Relaxed structures: Pm-3m FeRh(110) on R3m GeTe(11-20)

2 cells of FeRh(110) on 1 of GeTe(11-20), with [1-10] along [1-10-1]; the film is strained by +4.0% and −1.0% in the plane and −1.6% along its normal. The learned potential PET-MAD placed the film on the substrate, for up to three pairs of terminations. DFT then relaxed up to 6 Å on each side of the interface, with the rest of the substrate held and the rest of the film rigid, and the same atoms of each slab alone.

The interface (12 Fe, 11 Ge, 12 Rh and 11 Te atoms), relaxed in r2SCAN+rVV10:
46
Lattice="4.3195 0 0 0.281 6.0019 0 0 0 48" pbc="T T F"
Te 4.105 2.761 7.272
Ge 4.02 0.068 7.542
Ge 2.08 2.937 9.152
Te 2.084 5.783 9.346
Te 4.142 2.795 11.539
Ge 4.233 0.078 11.618
Ge 2.281 2.988 13.602
Te 2.133 5.795 13.602
Te 4.152 2.794 15.691
Ge 4.582 5.989 15.691
Ge 2.281 2.988 17.779
Te 2.133 5.795 17.779
Te 4.152 2.794 19.867
Ge 4.582 5.989 19.867
Ge 2.281 2.988 21.956
Te 2.133 5.795 21.956
Te 4.149 2.785 24.089
Ge 4.559 5.965 24.086
Ge 2.175 2.973 26.107
Te 2.206 5.766 26.092
Te 4.06 2.856 28.308
Ge 1.284 5.834 28.694
Fe 0.372 1.381 30.416
Fe 0.489 4.32 30.374
Rh 2.538 2.843 30.541
Rh 2.816 5.859 30.56
Fe 2.595 1.36 32.547
Fe 2.733 4.338 32.532
Rh 0.662 5.852 32.538
Rh 0.496 2.849 32.553
Fe 0.428 1.344 34.615
Rh 2.658 2.85 34.64
Fe 0.569 4.352 34.616
Rh 2.804 5.848 34.631
Fe 2.592 1.348 36.713
Rh 0.503 2.848 36.713
Fe 2.733 4.349 36.713
Rh 0.643 5.849 36.713
Fe 0.433 1.348 38.789
Rh 2.663 2.848 38.789
Fe 0.573 4.349 38.789
Rh 2.803 5.849 38.789
Fe 2.592 1.348 40.865
Rh 0.503 2.848 40.865
Fe 2.733 4.349 40.865
Rh 0.643 5.849 40.865

The slab of R3m GeTe(11-20) alone (11 Ge and 11 Te atoms), relaxed in r2SCAN+rVV10:
22
Lattice="4.3195 0 0 0.281 6.0019 0 0 0 34.56" pbc="T T F"
Te 4.105 2.761 6.773
Ge 4.02 0.068 7.043
Ge 2.08 2.937 8.654
Te 2.084 5.783 8.847
Te 4.142 2.795 11.04
Ge 4.233 0.078 11.119
Ge 2.281 2.988 13.104
Te 2.133 5.795 13.104
Te 4.152 2.794 15.192
Ge 4.582 5.989 15.192
Ge 2.281 2.988 17.28
Te 2.133 5.795 17.28
Te 4.152 2.794 19.368
Ge 4.582 5.989 19.368
Ge 2.281 2.988 21.457
Te 2.133 5.795 21.457
Ge 4.209 0.072 23.436
Te 4.107 2.779 23.561
Te 2.062 5.78 25.68
Ge 2.062 2.924 25.837
Ge 3.998 0.09 27.496
Te 4.068 2.734 27.731

The strained slab of Pm-3m FeRh(110) alone (12 Fe and 12 Rh atoms), relaxed in r2SCAN+rVV10:
24
Lattice="4.3195 0 0 0.281 6.0019 0 0 0 24" pbc="T T F"
Fe 0.209 1.395 6.735
Fe 0.35 4.396 6.735
Rh 2.437 2.896 6.894
Rh 2.578 5.897 6.894
Fe 2.374 1.395 8.843
Fe 2.514 4.396 8.843
Rh 0.284 2.895 8.864
Rh 0.425 5.896 8.864
Fe 0.215 1.394 10.949
Fe 0.356 4.395 10.949
Rh 2.445 2.895 10.954
Rh 2.586 5.896 10.954
Fe 2.374 1.394 13.038
Rh 0.284 2.895 13.038
Fe 2.514 4.395 13.038
Rh 0.425 5.896 13.038
Fe 0.214 1.394 15.114
Rh 2.444 2.895 15.114
Fe 0.354 4.395 15.114
Rh 2.584 5.896 15.114
Fe 2.374 1.394 17.19
Rh 0.284 2.895 17.19
Fe 2.514 4.395 17.19
Rh 0.425 5.896 17.19
